Relaxed structures from a DFT study of self-trapped holes (a peroxide at charge +2) in amorphous Ga-Zn oxide (Ga:Zn = 5:1)

They can include metastable forms and reference structures, such as a clean host or a free molecule. Learned potentials proposed many of the starting structures, and made any amorphous part.

A periodic cell (Ga60O102Zn12, charge +2), relaxed in r2SCAN:
174
Lattice="12.8622 0 0 0 12.8622 0 0 0 12.8622" pbc="T T T"
Ga 4.424 1.627 0.04
O 2.672 2.147 0.125
O 12.279 6.548 0.086
O 9.66 8.404 0.054
O 2.199 5.669 0.212
Ga 5.014 7.745 0.229
O 10.53 1.173 0.304
O 7.757 1.154 0.48
O 8.029 5.695 0.516
O 6.724 8.413 0.469
Ga 2.558 9.893 0.613
O 5.044 5.981 0.82
Ga 8.262 7.446 0.831
O 1.115 8.719 0.811
O 5.739 11.204 0.944
Ga 9.944 10.053 0.973
O 0.461 0.283 1.085
O 3.886 8.757 1.22
O 2.85 11.581 1.297
O 10.494 4.663 1.378
O 0.41 3.951 1.469
Ga 3.44 5.494 1.559
Ga 12.187 5.456 1.634
Ga 11.616 0.669 1.689
Ga 6.71 9.867 1.698
O 4.754 1.084 1.833
O 8.396 10.611 1.772
Ga 7.379 1.689 2.166
Zn 4.564 12.018 2.249
Zn 12.789 8.517 2.296
O 11.008 9.357 2.313
O 3.277 3.812 2.411
O 10.811 12.1 2.422
Ga 1.607 12.426 2.419
O 6.235 3.155 2.57
O 8.525 7.863 2.599
Ga 1.479 3.192 2.72
Ga 10.363 3.406 2.732
O 0.602 10.915 2.836
Ga 4.52 2.547 2.919
O 12.678 6.628 2.947
O 11.509 1.991 3.011
O 8.64 2.89 3.005
O 2.95 6.544 2.954
O 1.826 1.458 3.177
Zn 4.184 8.127 3.152
O 6.018 9.094 3.187
Zn 9.017 11.887 3.151
O 7.561 0.264 3.307
Ga 11.724 10.877 3.584
Ga 7.401 4.083 3.743
Ga 7.085 7.617 3.798
Ga 9.68 8.767 3.821
O 5.538 6.654 3.923
O 5.21 11.756 4.116
O 2.489 12.041 4.119
O 10.782 4.417 4.236
O 8.109 5.683 4.191
O 3.209 9.435 4.242
O 1.121 4.214 4.267
O 12.805 9.121 4.293
O 9.993 10.537 4.341
Ga 2.24 5.728 4.408
Ga 1.542 10.181 4.378
Ga 2.713 0.87 4.736
O 4.235 1.934 4.693
O 10.625 7.422 4.677
Zn 11.299 1.206 4.842
Ga 12.511 7.311 4.801
Ga 6.705 12.507 4.814
O 12.164 12.286 4.944
Ga 9.755 5.835 4.962
O 6.118 3.983 5.085
O 8.174 8.431 5.062
Ga 4.421 10.458 5.146
Ga 12.358 4.198 5.204
O 1.515 7.151 5.269
Ga 5.347 5.641 5.392
O 3.554 5.042 5.545
O 9.619 0.588 5.551
O 7.736 11.332 5.771
Ga 5.538 2.502 5.978
O 12.256 2.569 6.035
O 12.328 5.786 6.05
Zn 9.832 11.594 6.031
O 6.594 1.004 6.104
O 5.54 9.253 6.091
Ga 7.351 9.597 6.189
O 1.702 0.895 6.269
O 1.284 10.585 6.263
Ga 0.524 12.291 6.291
Ga 8.406 1.324 6.692
O 8.163 3.113 6.679
O 3.896 11.353 6.717
O 9.86 5.656 6.816
O 5.57 6.38 7.016
Ga 1.457 7.686 7.031
O 12.515 8.071 7.11
O 3.047 8.599 7.125
O 10.632 10.289 7.147
Ga 0.788 2.236 7.175
Ga 4.769 7.971 7.232
Ga 3.413 4.517 7.297
O 4.782 3.237 7.507
Ga 11.377 6.628 7.551
O 1.905 3.601 7.75
Ga 9.097 4.241 7.681
Zn 12.455 10.074 7.686
Ga 2.552 10.31 7.73
O 7.844 9.084 7.898
O 12.764 12.168 7.985
Ga 4.947 11.754 8.192
O 8.85 0.531 8.316
O 1.864 6.299 8.254
Ga 9.61 9.411 8.317
O 3.307 6.034 8.398
O 4.531 0.547 8.733
O 10.128 7.676 8.712
O 6.604 11.226 8.658
O 10.211 3.269 8.806
O 1.156 9.541 8.79
O 0.595 1.786 8.943
O 8.2 5.281 8.989
O 5.151 8.461 8.999
Ga 4.895 2.283 9.134
O 12.116 5.786 9.053
O 3.598 10.845 9.236
Ga 9.837 1.583 9.436
Ga 6.739 9.514 9.439
Ga 1.784 3.035 9.63
Zn 8.101 12.094 9.586
Ga 0.087 0.035 9.689
Ga 8.839 6.87 9.747
O 6.574 2.573 9.813
Ga 0.897 6.083 9.845
O 9.438 10.51 9.804
Zn 11.13 4.531 10.016
Ga 7.078 4.322 10.054
O 3.417 2.478 10.176
Ga 5.609 7.078 10.215
Zn 3.403 0.202 10.314
O 11.309 0.855 10.315
O 7.37 7.853 10.285
O 12.551 11.192 10.508
O 1.257 4.485 10.611
Ga 0.747 9.543 10.608
Ga 3.968 9.558 10.589
O 5.745 5.365 10.687
O 1.611 0.068 10.88
O 1.163 7.549 10.896
Ga 10.877 10.614 10.944
O 8.858 1.367 11.007
O 5.669 10.186 10.986
O 9.91 6.225 11.194
O 11.769 8.956 11.176
O 4.366 7.821 11.366
O 7.684 12.016 11.501
O 7.986 3.902 11.646
O 2.405 9.914 11.575
Ga 7.284 2.145 11.729
O 10.761 3.75 11.665
O 4.771 0.196 11.756
Ga 11.382 2.048 11.792
O 0.291 2.33 11.904
Ga 11.011 7.523 11.992
Ga 5.986 11.672 12.059
Ga 9.074 0.059 12.433
Ga 1.364 0.959 12.463
O 5.727 2.865 12.526
Zn 1.414 3.874 12.54
Ga 9.443 4.771 12.532
O 10.222 11.339 12.52
Ga 1.22 7.159 12.702
Zn 6.265 4.77 12.782

A periodic cell (Ga60O102Zn12, charge +2), relaxed in HSE06:
174
Lattice="12.8622 0 0 0 12.8622 0 0 0 12.8622" pbc="T T T"
Ga 4.421 1.627 0.044
O 2.67 2.148 0.091
O 12.273 6.556 0.09
O 9.664 8.4 0.067
O 2.196 5.677 0.211
Ga 5.016 7.74 0.228
O 10.54 1.15 0.298
O 7.776 1.168 0.491
O 8.041 5.698 0.517
O 6.726 8.402 0.47
Ga 2.556 9.881 0.616
O 5.035 5.978 0.808
Ga 8.267 7.445 0.839
O 1.12 8.71 0.818
O 5.75 11.203 0.934
Ga 9.941 10.049 0.975
O 0.467 0.277 1.095
O 3.888 8.749 1.213
O 2.847 11.556 1.317
O 10.506 4.652 1.371
O 0.424 3.966 1.479
Ga 3.435 5.493 1.552
Ga 12.188 5.456 1.629
Ga 11.62 0.664 1.689
Ga 6.709 9.861 1.685
O 4.714 1.083 1.831
O 8.395 10.593 1.778
Ga 7.416 1.69 2.182
Zn 4.573 12.015 2.242
Zn 12.782 8.518 2.297
O 11.006 9.365 2.316
O 3.285 3.808 2.402
O 10.815 12.1 2.427
Ga 1.61 12.416 2.424
O 6.248 3.124 2.595
O 8.526 7.858 2.604
Ga 1.489 3.199 2.722
Ga 10.372 3.411 2.734
Ga 4.525 2.544 2.915
O 12.667 6.629 2.943
O 0.601 10.917 2.858
O 11.496 1.984 3.005
O 8.652 2.9 3.012
O 2.963 6.531 2.956
Zn 9.02 11.867 3.148
O 1.82 1.464 3.176
Zn 4.18 8.135 3.153
O 6.018 9.093 3.171
O 7.573 0.258 3.311
Ga 11.723 10.882 3.587
Ga 7.409 4.079 3.754
Ga 7.083 7.632 3.795
Ga 9.683 8.764 3.823
O 5.551 6.661 3.929
O 5.214 11.757 4.125
O 2.487 12.051 4.124
O 10.794 4.422 4.231
O 8.12 5.673 4.197
O 1.126 4.217 4.264
O 12.815 9.11 4.292
O 3.209 9.444 4.253
O 10.002 10.529 4.345
Ga 2.251 5.72 4.405
Ga 1.539 10.178 4.387
Ga 2.704 0.881 4.726
O 4.229 1.938 4.687
O 10.624 7.421 4.677
Zn 11.303 1.206 4.848
Ga 12.511 7.303 4.79
Ga 6.71 12.507 4.813
Ga 9.762 5.833 4.963
O 12.166 12.283 4.956
O 6.123 3.986 5.087
O 8.169 8.443 5.055
Ga 12.365 4.204 5.2
Ga 4.414 10.47 5.155
O 1.513 7.129 5.268
Ga 5.352 5.641 5.386
O 3.562 5.036 5.539
O 9.628 0.593 5.575
O 7.737 11.331 5.765
Ga 5.535 2.502 5.963
O 12.267 2.579 6.03
O 12.321 5.79 6.043
Zn 9.836 11.59 6.032
O 6.6 1.014 6.086
O 5.539 9.261 6.09
Ga 7.349 9.601 6.187
O 1.697 0.901 6.258
O 1.284 10.586 6.265
Ga 0.535 12.291 6.292
Ga 8.404 1.329 6.694
O 8.166 3.114 6.683
O 3.888 11.338 6.734
O 9.867 5.652 6.816
O 5.549 6.382 7.005
Ga 1.46 7.656 7.022
O 12.528 8.059 7.119
O 3.039 8.581 7.13
Ga 0.788 2.235 7.171
Ga 4.771 7.978 7.225
O 10.632 10.299 7.171
Ga 3.422 4.509 7.285
O 4.782 3.225 7.496
Ga 11.38 6.629 7.553
O 1.911 3.598 7.731
Ga 9.093 4.246 7.677
Zn 12.462 10.07 7.675
Ga 2.546 10.287 7.735
O 7.848 9.097 7.893
O 12.784 12.177 7.985
Ga 4.926 11.739 8.213
O 8.83 0.547 8.326
O 1.876 6.294 8.267
Ga 9.607 9.411 8.324
O 3.28 6.006 8.403
O 4.539 0.537 8.749
O 10.12 7.675 8.706
O 6.588 11.214 8.655
O 10.203 3.266 8.794
O 1.148 9.549 8.8
O 0.603 1.798 8.938
O 8.204 5.277 8.995
O 5.16 8.449 8.99
Ga 4.91 2.274 9.119
O 12.113 5.79 9.057
O 3.593 10.813 9.234
Ga 9.829 1.588 9.437
Ga 6.73 9.506 9.427
Ga 1.795 3.048 9.605
Zn 8.09 12.083 9.571
Ga 0.082 0.042 9.687
Ga 8.841 6.869 9.746
O 6.572 2.581 9.819
Ga 0.893 6.081 9.846
O 9.438 10.509 9.808
Zn 11.131 4.513 9.998
O 3.423 2.481 10.143
Ga 7.078 4.324 10.056
Ga 5.615 7.083 10.213
Zn 3.392 0.257 10.33
O 11.31 0.876 10.302
O 7.372 7.854 10.27
O 12.541 11.199 10.513
O 1.255 4.478 10.599
Ga 0.74 9.552 10.61
Ga 3.966 9.561 10.602
O 5.754 5.375 10.681
O 1.595 0.086 10.882
O 1.145 7.544 10.898
Ga 10.873 10.617 10.949
O 8.875 1.394 11.022
O 5.669 10.19 10.981
O 9.905 6.239 11.198
O 11.766 8.965 11.187
O 4.38 7.83 11.363
O 7.663 12.066 11.487
O 2.399 9.904 11.582
Ga 7.293 2.154 11.741
O 10.745 3.752 11.653
O 7.977 3.913 11.651
O 4.755 0.192 11.769
Ga 11.361 2.05 11.792
O 0.262 2.334 11.943
Ga 11.009 7.529 11.994
Ga 5.98 11.677 12.05
Ga 9.07 0.067 12.428
Ga 1.345 0.969 12.467
O 5.732 2.855 12.532
Zn 1.415 3.873 12.535
Ga 9.444 4.779 12.526
O 10.193 11.332 12.517
Ga 1.211 7.159 12.699
Zn 6.265 4.773 12.773

A periodic cell (Ga60O102Zn12, charge +1, net moment 1 μB), relaxed in r2SCAN:
174
Lattice="12.8622 0 0 0 12.8622 0 0 0 12.8622" pbc="T T T"
Ga 4.39 1.594 0.027
O 12.258 6.559 0.11
O 9.591 8.305 0.111
O 2.643 2.182 0.161
O 10.551 1.135 0.289
O 2.122 5.702 0.391
O 7.807 1.169 0.527
O 6.691 8.326 0.457
Ga 2.536 9.892 0.487
O 7.979 5.584 0.555
O 4.96 5.959 0.634
O 1.084 8.744 0.784
Ga 8.19 7.33 0.927
O 3.848 8.688 1.02
Ga 9.855 9.963 0.99
O 5.721 11.064 1.022
O 0.432 0.332 1.087
O 2.807 11.536 1.268
O 10.499 4.729 1.409
O 0.364 3.918 1.48
Ga 3.505 5.526 1.615
Ga 11.586 0.696 1.727
Ga 12.205 5.475 1.659
O 4.575 1.029 1.829
Ga 6.647 9.684 1.785
O 8.337 10.464 1.9
Ga 7.474 1.777 2.209
Zn 4.541 11.989 2.233
Zn 12.759 8.532 2.272
O 10.975 9.35 2.328
O 3.3 3.83 2.441
Ga 1.604 12.455 2.384
O 6.181 3.078 2.527
O 10.756 12.137 2.454
Ga 1.519 3.185 2.665
O 8.447 7.749 2.682
Ga 10.323 3.482 2.763
Ga 4.509 2.49 2.924
O 8.565 3.139 2.946
O 0.552 10.994 2.854
O 11.424 2.022 3.043
O 12.706 6.651 2.985
Zn 4.046 8.289 2.967
O 3.142 6.539 3.117
O 1.777 1.459 3.191
O 5.903 8.806 3.222
Zn 8.965 11.844 3.179
O 7.617 0.337 3.341
O 5.952 5.861 3.337
Ga 7.189 4.367 3.566
Ga 11.681 10.909 3.578
Ga 9.578 8.763 3.834
Ga 6.998 7.391 4.014
O 5.28 11.722 4.069
O 2.528 12.059 4.073
O 1.177 4.201 4.231
O 3.181 9.492 4.215
O 10.858 4.455 4.26
O 12.852 9.141 4.263
Ga 1.528 10.274 4.363
O 10.003 10.527 4.372
Ga 2.232 5.72 4.465
O 8.159 5.686 4.474
Ga 2.701 0.877 4.739
O 4.215 1.921 4.71
O 10.602 7.458 4.742
Ga 12.452 7.424 4.838
Ga 6.701 12.581 4.818
Zn 11.29 1.246 4.884
Ga 5.201 5.523 5.036
Ga 9.823 5.826 5.042
O 8.114 8.534 5.044
O 12.144 12.324 4.976
O 6.098 3.922 5.096
Ga 4.386 10.536 5.149
Ga 12.437 4.148 5.153
O 1.343 6.975 5.451
O 9.641 0.642 5.628
O 3.51 5.151 5.691
O 5.725 7.111 5.684
O 7.778 11.421 5.75
Zn 9.843 11.628 6.047
O 6.556 1.029 6.148
Ga 5.471 2.539 6.063
O 12.347 2.595 6.086
O 12.438 5.75 6.062
Ga 7.326 9.697 6.185
O 1.238 10.629 6.241
O 1.709 0.926 6.276
O 5.509 9.597 6.293
Ga 0.507 12.353 6.32
Ga 8.369 1.321 6.745
O 3.784 11.502 6.661
O 8.198 3.111 6.79
O 10.129 5.562 6.883
O 3.04 8.603 6.955
Ga 4.801 7.93 7.081
O 12.457 8.057 7.064
Ga 0.925 2.326 7.22
O 10.623 10.315 7.186
Ga 1.453 7.694 7.269
O 4.752 3.296 7.58
Ga 3.425 4.917 7.569
Ga 2.567 10.3 7.633
Ga 9.213 4.191 7.736
Zn 12.454 10.094 7.662
Ga 11.362 6.73 7.751
O 2.063 3.639 7.885
O 7.838 9.148 7.884
O 12.807 12.135 8.02
O 4.701 6.186 8.13
Ga 4.923 11.74 8.131
O 2.013 6.253 8.241
O 8.841 0.486 8.347
Ga 9.573 9.464 8.357
O 4.526 0.525 8.742
O 1.174 9.366 8.698
O 6.553 11.243 8.741
O 10.058 7.704 8.776
O 10.288 3.222 8.893
O 5.076 8.599 8.864
O 0.667 1.773 8.954
O 8.236 5.238 8.963
Ga 4.886 2.269 9.129
O 12.145 5.807 9.146
O 3.531 10.858 9.171
Ga 6.661 9.467 9.412
Ga 9.857 1.52 9.451
Ga 0.12 0.015 9.71
Ga 1.852 2.989 9.719
Zn 8.039 12.099 9.67
O 6.589 2.498 9.819
Ga 1.036 6.035 9.762
Ga 5.354 6.85 9.809
Ga 8.741 6.852 9.777
O 9.434 10.538 9.856
Ga 7.096 4.255 10.017
Zn 11.142 4.55 10.095
O 7.195 7.742 10.13
Zn 3.417 0.118 10.316
O 11.343 0.811 10.333
O 3.466 2.392 10.283
Ga 3.951 9.471 10.436
O 12.565 11.104 10.455
Ga 0.731 9.445 10.554
O 1.386 4.496 10.658
O 5.809 5.309 10.708
O 1.608 0.038 10.919
O 1.14 7.503 10.881
O 8.857 1.265 11.009
O 5.599 10.104 11.024
Ga 10.886 10.589 10.979
O 4.288 7.694 11.138
O 9.857 6.189 11.2
O 11.727 8.906 11.191
O 2.389 9.868 11.468
O 8.025 3.83 11.608
O 7.623 11.979 11.599
Ga 7.292 2.095 11.732
O 10.782 3.739 11.734
O 4.702 0.085 11.833
Ga 11.399 2.03 11.796
O 0.307 2.357 11.851
Ga 10.955 7.482 12.013
Ga 5.927 11.559 12.124
Ga 9.058 0.019 12.478
Ga 1.356 0.99 12.463
O 5.725 2.79 12.514
Zn 1.417 3.907 12.573
Ga 9.412 4.728 12.557
O 10.184 11.272 12.568
Zn 6.21 4.732 12.684
Ga 1.193 7.162 12.692
Ga 5.004 7.694 12.841

A periodic cell (Ga60O102Zn12, charge +1, net moment 1 μB), relaxed in HSE06:
174
Lattice="12.8622 0 0 0 12.8622 0 0 0 12.8622" pbc="T T T"
Ga 4.388 1.594 0.034
O 2.642 2.178 0.138
O 12.254 6.565 0.103
O 9.598 8.306 0.119
O 10.563 1.115 0.284
O 2.127 5.709 0.375
O 7.826 1.185 0.54
O 7.992 5.595 0.549
O 6.696 8.321 0.457
Ga 2.538 9.885 0.489
O 4.958 5.961 0.639
O 1.094 8.736 0.783
Ga 8.197 7.334 0.929
O 3.855 8.692 1.02
Ga 9.851 9.961 0.991
O 5.736 11.064 1.016
O 0.436 0.329 1.097
O 2.806 11.517 1.286
O 10.507 4.715 1.402
O 0.379 3.935 1.484
Ga 3.497 5.528 1.606
Ga 12.202 5.474 1.645
Ga 11.589 0.696 1.729
O 4.56 1.033 1.83
Ga 6.647 9.676 1.779
O 8.335 10.449 1.904
Ga 7.491 1.776 2.225
Zn 4.552 11.989 2.226
Zn 12.755 8.544 2.261
O 10.974 9.362 2.326
O 3.307 3.827 2.425
Ga 1.606 12.446 2.387
O 10.76 12.142 2.462
O 6.192 3.058 2.564
Ga 1.531 3.19 2.657
O 8.457 7.744 2.683
Ga 10.325 3.488 2.768
Ga 4.51 2.49 2.923
O 0.551 10.995 2.866
O 11.41 2.02 3.04
O 8.57 3.144 2.954
O 12.69 6.657 2.964
Zn 4.043 8.293 2.973
O 3.141 6.533 3.11
O 1.78 1.466 3.182
O 5.911 8.789 3.21
Zn 8.967 11.829 3.173
O 7.625 0.33 3.346
O 5.966 5.852 3.363
Ga 7.197 4.358 3.593
Ga 11.681 10.915 3.579
Ga 9.581 8.758 3.837
Ga 7.009 7.385 4.009
O 5.274 11.731 4.082
O 2.513 12.07 4.08
O 1.191 4.203 4.221
O 3.183 9.507 4.217
O 10.871 4.461 4.258
O 0.002 9.132 4.254
Ga 1.527 10.274 4.367
O 10.012 10.518 4.371
Ga 2.25 5.714 4.465
O 8.174 5.682 4.479
Ga 2.691 0.89 4.729
O 4.207 1.929 4.706
O 10.608 7.454 4.738
Ga 12.455 7.414 4.797
Ga 6.707 12.576 4.819
Zn 11.29 1.239 4.888
O 8.113 8.533 5.037
O 12.151 12.321 4.984
O 6.111 3.923 5.121
Ga 12.452 4.145 5.135
Ga 5.226 5.522 5.062
Ga 9.832 5.826 5.052
Ga 4.38 10.546 5.16
O 1.323 6.942 5.443
O 9.646 0.635 5.647
O 3.526 5.159 5.691
O 5.739 7.107 5.707
O 7.773 11.405 5.741
O 12.457 5.748 6.041
Zn 9.837 11.614 6.046
O 6.565 1.035 6.134
Ga 5.465 2.53 6.055
O 12.362 2.603 6.076
Ga 7.316 9.685 6.18
O 1.239 10.625 6.241
O 1.706 0.93 6.267
O 5.502 9.586 6.282
Ga 0.519 12.349 6.32
Ga 8.372 1.328 6.744
O 3.777 11.482 6.681
O 8.223 3.114 6.782
O 10.139 5.57 6.889
O 3.027 8.583 6.957
Ga 4.793 7.927 7.082
O 12.46 8.044 7.075
Ga 0.926 2.324 7.216
Ga 1.443 7.667 7.248
O 10.621 10.32 7.209
O 4.752 3.277 7.575
Ga 3.425 4.915 7.565
Ga 2.559 10.275 7.639
Ga 9.216 4.203 7.733
Zn 12.458 10.093 7.656
Ga 11.35 6.743 7.765
O 2.071 3.635 7.869
O 7.838 9.155 7.878
O 12.824 12.141 8.019
O 4.689 6.18 8.138
O 2.003 6.242 8.238
Ga 4.901 11.726 8.155
O 8.82 0.508 8.359
Ga 9.565 9.468 8.365
O 1.165 9.372 8.704
O 6.538 11.227 8.732
O 4.532 0.513 8.763
O 10.045 7.709 8.781
O 0.673 1.783 8.949
O 10.283 3.224 8.883
O 5.072 8.588 8.86
O 8.238 5.232 8.971
Ga 4.896 2.26 9.122
O 12.139 5.818 9.152
O 3.523 10.83 9.173
Ga 6.65 9.456 9.398
Ga 9.85 1.53 9.453
Ga 0.113 0.022 9.706
Ga 1.862 2.999 9.697
Zn 8.023 12.092 9.652
O 6.584 2.504 9.828
Ga 1.03 6.038 9.759
Ga 5.35 6.849 9.808
Ga 8.735 6.848 9.777
O 9.431 10.54 9.861
Ga 7.094 4.255 10.021
Zn 11.145 4.537 10.081
O 7.191 7.739 10.113
Zn 3.407 0.157 10.337
O 11.344 0.833 10.319
O 3.468 2.396 10.261
Ga 3.953 9.471 10.447
O 12.555 11.111 10.46
O 1.378 4.491 10.641
Ga 0.729 9.455 10.552
O 5.811 5.312 10.704
O 1.59 0.055 10.921
O 1.133 7.503 10.878
O 8.879 1.301 11.027
O 5.601 10.11 11.018
Ga 10.881 10.591 10.983
O 4.303 7.702 11.142
O 9.85 6.203 11.201
O 11.725 8.915 11.197
O 2.386 9.861 11.473
O 8.011 3.843 11.616
O 7.6 12.04 11.582
Ga 7.3 2.103 11.745
O 10.765 3.74 11.723
Ga 11.379 2.033 11.795
O 4.687 0.08 11.85
O 0.282 2.361 11.881
Ga 10.952 7.488 12.008
Ga 5.924 11.565 12.118
Ga 9.055 0.032 12.472
Ga 1.337 0.998 12.467
O 5.729 2.781 12.524
Ga 9.411 4.737 12.549
Zn 1.419 3.906 12.563
O 10.154 11.268 12.563
Zn 6.21 4.737 12.679
Ga 1.186 7.162 12.684
Ga 5.008 7.692 12.847

A periodic cell (Ga60O102Zn12, charge +1, net moment 1 μB), relaxed in HSE06:
174
Lattice="12.8622 0 0 0 12.8622 0 0 0 12.8622" pbc="T T T"
Ga 4.385 1.581 0.05
O 2.645 2.172 0.102
O 12.258 6.539 0.062
O 9.598 8.318 0.09
O 10.553 1.106 0.319
O 2.128 5.697 0.362
O 6.689 8.336 0.44
Ga 2.529 9.888 0.473
O 7.806 1.159 0.56
O 7.997 5.609 0.562
O 4.958 5.964 0.627
O 1.085 8.725 0.738
Ga 8.193 7.354 0.907
O 3.847 8.7 0.998
Ga 9.847 9.97 0.974
O 5.721 11.066 1.016
O 0.441 0.335 1.136
O 2.79 11.52 1.265
O 10.507 4.704 1.405
O 0.391 3.938 1.511
Ga 3.501 5.516 1.591
Ga 12.201 5.459 1.607
Ga 11.59 0.706 1.766
O 4.531 1.035 1.848
Ga 6.654 9.688 1.773
O 8.33 10.498 1.857
Ga 7.502 1.779 2.241
Zn 12.742 8.589 2.214
Zn 4.533 11.986 2.229
O 10.961 9.367 2.307
Ga 1.616 12.445 2.412
O 6.193 3.063 2.544
O 3.288 3.839 2.454
O 10.783 12.12 2.454
O 8.448 7.804 2.651
Ga 1.495 3.25 2.763
Ga 10.338 3.51 2.808
Ga 4.509 2.506 2.93
O 12.688 6.682 2.883
O 0.576 10.974 2.879
O 8.577 3.155 2.955
Zn 4.049 8.302 2.954
O 11.396 2.023 3.071
O 3.184 6.54 3.075
O 1.763 1.519 3.231
O 5.913 8.8 3.199
Zn 8.989 11.831 3.161
O 5.967 5.865 3.326
O 7.661 0.342 3.37
Ga 7.202 4.383 3.549
Ga 11.696 10.906 3.596
Ga 9.598 8.762 3.83
Ga 7.021 7.396 3.986
O 5.303 11.706 4.062
O 2.548 12.105 4.063
O 3.193 9.521 4.202
O 1.136 4.324 4.288
O 10.873 4.489 4.294
O 12.788 9.146 4.256
O 8.188 5.716 4.408
Ga 1.509 10.204 4.377
O 10.014 10.527 4.373
Ga 2.271 5.792 4.455
Ga 2.732 0.921 4.728
O 4.253 1.951 4.717
Ga 12.492 7.341 4.671
O 10.619 7.47 4.724
Ga 6.722 12.549 4.811
Zn 11.312 1.294 4.937
Ga 5.228 5.535 5.02
O 8.125 8.539 5.022
O 12.151 12.347 4.967
O 6.135 3.947 5.093
Ga 9.819 5.854 5.076
Ga 4.391 10.547 5.15
O 1.463 7.209 5.227
Ga 12.418 4.3 5.29
O 9.688 0.653 5.725
O 3.537 5.192 5.683
O 5.765 7.106 5.684
O 7.805 11.408 5.758
O 6.553 0.974 6.145
Ga 5.569 2.544 6.06
O 12.375 2.687 6.121
O 12.32 5.948 6.094
Zn 9.88 11.609 6.051
Ga 7.333 9.686 6.171
O 1.261 10.643 6.223
O 1.724 0.95 6.255
O 5.519 9.587 6.271
Ga 0.561 12.354 6.257
O 3.784 11.467 6.672
Ga 8.345 1.25 6.79
O 8.027 3.018 6.896
O 9.944 5.531 6.91
Ga 1.585 7.499 7.043
O 3.078 8.56 7.013
Ga 4.854 7.918 7.081
Ga 0.944 2.323 7.224
O 10.664 10.307 7.241
O 12.665 8.016 7.373
O 4.808 3.257 7.579
Ga 3.505 4.867 7.551
Ga 2.539 10.244 7.592
Ga 9.071 4.158 7.735
Ga 11.367 6.559 7.694
O 2.143 3.596 7.854
O 7.853 9.108 7.856
Zn 12.369 10.425 8.043
O 12.82 12.337 7.966
O 4.74 6.16 8.127
O 2.048 6.165 8.181
Ga 4.887 11.68 8.16
Ga 9.584 9.383 8.329
O 8.813 0.44 8.403
O 10.098 7.631 8.729
O 1.065 9.418 8.701
O 6.535 11.183 8.717
O 4.53 0.461 8.793
O 10.197 3.197 8.859
O 5.108 8.564 8.86
O 0.673 1.851 8.981
O 8.176 5.208 9.007
Ga 4.919 2.21 9.111
O 12.161 5.686 9.11
O 3.482 10.77 9.142
Ga 6.68 9.426 9.399
Ga 9.809 1.516 9.477
Ga 0.102 0.121 9.704
Ga 1.916 3.03 9.687
Ga 1.04 6.009 9.699
Ga 8.756 6.82 9.747
Zn 8.008 12.028 9.665
Ga 5.364 6.834 9.808
O 6.583 2.474 9.864
O 9.393 10.432 9.852
Ga 7.052 4.236 10.066
Zn 11.114 4.471 10.054
O 7.221 7.722 10.119
O 12.462 11.081 10.245
O 11.328 0.853 10.336
O 3.49 2.359 10.252
Zn 3.378 0.181 10.365
Ga 3.948 9.453 10.431
O 1.442 4.505 10.643
Ga 0.706 9.405 10.57
O 5.773 5.301 10.73
O 1.12 7.471 10.833
O 1.542 0.032 10.942
O 5.586 10.11 11.008
Ga 10.842 10.571 10.962
O 8.877 1.306 11.068
O 4.295 7.696 11.13
O 9.856 6.197 11.189
O 11.75 8.934 11.246
O 2.357 9.85 11.45
O 7.601 12.018 11.587
O 10.736 3.733 11.72
O 7.984 3.838 11.656
Ga 11.354 2.033 11.831
Ga 7.287 2.09 11.775
O 4.677 0.07 11.859
O 0.255 2.363 11.922
Ga 10.951 7.478 12.001
Ga 5.914 11.554 12.119
Ga 9.047 0.024 12.492
Ga 1.317 0.999 12.492
O 5.717 2.774 12.545
O 10.168 11.273 12.54
Zn 1.437 3.887 12.575
Ga 9.402 4.738 12.557
Zn 6.21 4.728 12.706
Ga 1.189 7.138 12.651
Ga 5.004 7.695 12.837
